Relaxed structures from a DFT study of N on O's site next to Zr on Si's site in SiO2 (P3221)

They can include metastable forms, forms that only their symmetry keeps from distorting, and reference structures, such as a clean host or a free molecule. Many lattices were held, and may come from another functional. Learned potentials proposed many of the starting structures, and made any amorphous part.

A supercell with the defect (1 N, 47 O, 23 Si and 1 Zr atoms, charge +1), relaxed in r2SCAN:
72
Lattice="0 -8.5203 -5.416 0 8.5203 -5.416 9.8384 0 -5.416" pbc="T T T"
O 8.264 0.765 -14.093
O 6.412 -1.044 -13.521
O 9.154 3.022 -13.297
Si 7.343 0.119 -12.905
Si 9.303 -4.336 -12.419
O 6.351 1.197 -12.198
O 8.421 -3.038 -12.091
O 8.805 5.245 -11.984
O 8.276 -0.48 -11.72
O 5.844 3.62 -11.477
O 2.867 -0.748 -11.395
Si 8.543 -1.872 -10.954
Si 6.307 2.167 -10.9
Si 8.608 6.294 -10.783
Si 3.519 -2.068 -10.724
O 7.775 2.302 -10.283
O 4.947 -1.664 -10.085
O 3.053 2.793 -10.137
O 7.516 -5.531 -9.937
O 7.49 -2.184 -9.783
O 7.512 5.723 -9.758
O 5.315 1.657 -9.716
O 2.632 -2.685 -9.5
Si 8.727 -6.285 -9.202
Si 6.15 6.225 -9.079
Si 6.093 -2.044 -9.018
Si 8.715 1.937 -9.03
Si 3.881 1.99 -9.019
Si 1.211 -2.435 -8.777
O 3.135 0.633 -8.55
O 5.718 -3.477 -8.331
O 8.318 0.552 -8.308
O 5.49 4.986 -8.307
O 8.555 3.159 -7.969
O 3.968 -5.495 -7.83
O 0.877 -3.765 -7.788
O 1.284 -1.144 -7.82
O 6.227 -0.956 -7.827
O 3.943 2.954 -7.723
Si 2.315 -0.009 -7.313
Si 4.935 -4.292 -7.225
Si 0.07 4.244 -7.172
Si 7.341 0.007 -7.136
Si 4.662 4.27 -7.132
O 1.752 -7.052 -6.973
O 3.723 -3.405 -6.518
O 1.47 1.097 -6.509
O 6.63 1.292 -6.465
O 3.644 5.329 -6.465
Zr 2.168 -5.265 -6.333
O 3.381 -0.73 -6.33
O 8.178 -0.805 -6.01
O 1.007 3.65 -5.994
O 5.645 3.745 -5.975
N 0.248 -5.012 -5.633
Si 3.735 -2.055 -5.513
Si 1.403 2.221 -5.356
Si 6.278 2.409 -5.361
O 0.029 -6.313 -4.994
O 0.169 -1.853 -4.87
O 5.184 -1.855 -4.887
O 2.841 2.352 -4.635
O 0.125 6.376 -4.496
O 2.643 -2.449 -4.417
O 5.336 1.685 -4.274
O 0.37 1.812 -4.189
Si 1.224 -2.166 -3.694
Si 3.918 1.811 -3.578
O 0.938 -3.5 -2.858
O 3.598 0.383 -2.906
O 1.311 -0.909 -2.692
Si 2.361 0.018 -1.896

A supercell with the defect (1 N, 47 O, 23 Si and 1 Zr atoms, charge +1), relaxed in HSE06:
72
Lattice="0 -8.5203 -5.416 0 8.5203 -5.416 9.8384 0 -5.416" pbc="T T T"
O 8.27 0.778 -14.081
O 6.432 -1.039 -13.544
O 9.205 3.029 -13.322
Si 7.349 0.117 -12.909
Si 9.311 -4.342 -12.415
O 6.351 1.18 -12.196
O 8.43 -3.051 -12.074
O 8.829 5.22 -11.972
O 8.276 -0.493 -11.731
O 5.851 3.608 -11.493
O 2.858 -0.771 -11.404
Si 8.528 -1.877 -10.953
Si 6.292 2.155 -10.907
Si 8.608 6.275 -10.785
Si 3.514 -2.074 -10.714
O 7.747 2.283 -10.271
O 3.027 2.832 -10.129
O 4.918 -1.643 -10.047
O 7.507 -5.526 -9.908
O 7.454 -2.175 -9.805
O 7.479 5.718 -9.795
O 5.275 1.659 -9.746
O 2.609 -2.693 -9.507
Si 8.732 -6.282 -9.204
Si 6.141 6.234 -9.091
Si 6.082 -2.025 -9.008
Si 8.708 1.949 -9.031
Si 3.859 2.014 -9.031
Si 1.204 -2.437 -8.767
O 3.102 0.669 -8.559
O 5.716 -3.454 -8.317
O 8.338 0.571 -8.291
O 5.487 5.009 -8.302
O 8.558 3.187 -7.993
O 3.973 -5.486 -7.832
O 0.89 -3.758 -7.763
O 1.285 -1.136 -7.831
O 6.252 -0.94 -7.826
O 3.96 2.966 -7.733
Si 2.314 -0.003 -7.324
Si 4.941 -4.289 -7.225
Si 0.102 4.244 -7.178
Si 7.369 0.008 -7.127
Si 4.681 4.271 -7.131
O 1.794 -7.047 -6.956
O 3.73 -3.412 -6.511
O 1.478 1.077 -6.486
O 3.397 -0.741 -6.378
O 6.667 1.279 -6.432
O 3.675 5.317 -6.437
Zr 2.177 -5.254 -6.343
O 8.209 -0.826 -6.025
O 1.04 3.638 -6.012
O 5.676 3.73 -5.999
N 0.254 -5.064 -5.663
Si 3.727 -2.049 -5.529
Si 1.407 2.215 -5.353
Si 6.291 2.406 -5.353
O 0 -6.324 -5.019
O 5.158 -1.841 -4.878
O 0.134 -1.85 -4.841
O 2.83 2.34 -4.61
O 2.613 -2.422 -4.456
O 0.095 6.352 -4.462
O 5.326 1.695 -4.283
O 0.355 1.832 -4.202
Si 1.218 -2.142 -3.694
Si 3.921 1.813 -3.568
O 3.624 0.387 -2.888
O 0.962 -3.467 -2.84
O 1.327 -0.877 -2.71
Si 2.38 0.022 -1.892

A supercell with the defect (1 N, 47 O, 23 Si and 1 Zr atoms, charge +1), relaxed in PBEsol:
72
Lattice="0 -8.5203 -5.416 0 8.5203 -5.416 9.8384 0 -5.416" pbc="T T T"
O 8.245 0.747 -14.118
O 6.387 -1.059 -13.505
O 9.156 2.987 -13.27
Si 7.327 0.117 -12.91
Si 9.302 -4.348 -12.408
O 6.324 1.204 -12.213
O 8.414 -3.038 -12.094
O 8.783 5.251 -12.007
O 8.275 -0.464 -11.717
O 5.852 3.641 -11.462
O 2.852 -0.729 -11.366
Si 8.555 -1.866 -10.957
Si 6.305 2.169 -10.901
Si 8.616 6.292 -10.782
Si 3.524 -2.06 -10.721
O 7.792 2.294 -10.305
O 3.052 2.81 -10.152
O 4.974 -1.65 -10.113
O 7.519 -5.495 -9.931
O 7.523 -2.18 -9.757
O 5.32 1.652 -9.707
O 7.541 5.705 -9.73
O 2.666 -2.693 -9.471
Si 8.722 -6.29 -9.201
Si 6.156 6.209 -9.082
Si 6.103 -2.038 -9.019
Si 8.717 1.933 -9.03
Si 3.87 1.992 -9.027
Si 1.224 -2.443 -8.772
O 3.119 0.622 -8.577
O 5.722 -3.482 -8.345
O 8.328 0.535 -8.313
O 5.477 4.959 -8.329
O 8.531 3.164 -7.974
O 3.964 -5.501 -7.822
O 0.891 -3.78 -7.777
O 1.263 -1.147 -7.808
O 6.209 -0.951 -7.814
O 3.916 2.938 -7.705
Si 2.306 -0.003 -7.317
Si 4.935 -4.288 -7.223
Si 0.064 4.24 -7.173
Si 7.339 0.011 -7.13
Si 4.643 4.268 -7.132
O 1.756 -7.033 -6.975
O 3.704 -3.4 -6.527
O 1.452 1.113 -6.524
O 6.631 1.314 -6.476
O 3.619 5.345 -6.484
Zr 2.177 -5.245 -6.353
O 3.386 -0.708 -6.326
O 8.177 -0.793 -5.989
O 1.01 3.677 -5.975
O 5.623 3.764 -5.953
N 0.258 -5.049 -5.638
Si 3.743 -2.045 -5.512
Si 1.408 2.232 -5.355
Si 6.278 2.421 -5.353
O 0.027 -6.325 -4.998
O 5.219 -1.859 -4.921
O 0.202 -1.843 -4.899
O 2.862 2.36 -4.65
O 0.158 6.366 -4.521
O 2.676 -2.437 -4.38
O 5.355 1.663 -4.257
O 0.39 1.809 -4.17
Si 1.229 -2.165 -3.69
Si 3.921 1.798 -3.574
O 0.933 -3.525 -2.884
O 3.595 0.356 -2.913
O 1.279 -0.915 -2.663
Si 2.351 0.02 -1.887

A supercell with the defect (1 N, 47 O, 23 Si and 1 Zr atoms, charge +1), relaxed in RPBE:
72
Lattice="0 -8.5203 -5.416 0 8.5203 -5.416 9.8384 0 -5.416" pbc="T T T"
O 8.254 0.705 -14.106
O 6.368 -1.086 -13.452
O 9.09 2.973 -13.235
Si 7.323 0.1 -12.882
Si 9.294 -4.339 -12.426
O 6.31 1.202 -12.21
O 8.411 -3.023 -12.097
O 8.756 5.296 -12.042
O 8.275 -0.451 -11.67
O 5.84 3.653 -11.453
O 2.888 -0.693 -11.343
Si 8.582 -1.868 -10.936
Si 6.308 2.178 -10.899
Si 8.635 6.334 -10.798
Si 3.56 -2.049 -10.734
O 7.809 2.328 -10.33
O 5.035 -1.66 -10.156
O 3.056 2.783 -10.131
O 7.501 -5.531 -9.927
O 7.583 -2.214 -9.708
O 5.348 1.644 -9.682
O 7.59 5.739 -9.709
O 2.708 -2.691 -9.475
Si 8.707 -6.314 -9.184
Si 6.177 6.202 -9.073
Si 6.129 -2.063 -9.022
Si 8.713 1.932 -9.042
Si 3.888 1.972 -9.005
Si 1.244 -2.439 -8.803
O 3.149 0.588 -8.561
O 5.723 -3.514 -8.366
O 5.51 4.914 -8.356
O 8.306 0.523 -8.347
O 8.511 3.154 -7.968
O 3.951 -5.511 -7.825
O 0.877 -3.788 -7.826
O 1.263 -1.154 -7.811
O 6.194 -0.977 -7.805
O 3.91 2.928 -7.684
Si 2.297 -0.004 -7.303
Si 4.922 -4.287 -7.226
Si 0.021 4.24 -7.177
Si 7.319 0.017 -7.146
Si 4.649 4.271 -7.141
O 1.702 -7.059 -6.971
O 1.42 1.137 -6.56
O 3.702 -3.376 -6.528
O 6.585 1.328 -6.524
O 3.623 5.378 -6.529
Zr 2.155 -5.281 -6.325
O 3.356 -0.681 -6.258
O 8.184 -0.74 -5.984
O 0.965 3.7 -5.958
O 5.614 3.785 -5.932
N 0.235 -5.007 -5.617
Si 3.754 -2.036 -5.483
Si 1.389 2.243 -5.368
Si 6.254 2.413 -5.364
O 0.035 -6.325 -4.975
O 0.252 -1.836 -4.914
O 5.247 -1.844 -4.918
O 2.855 2.385 -4.678
O 0.212 6.408 -4.583
O 2.718 -2.454 -4.321
O 5.332 1.625 -4.281
O 0.394 1.788 -4.166
Si 1.242 -2.197 -3.674
Si 3.898 1.793 -3.594
O 0.911 -3.585 -2.919
O 3.547 0.346 -2.942
O 1.253 -0.977 -2.599
Si 2.33 0.002 -1.877
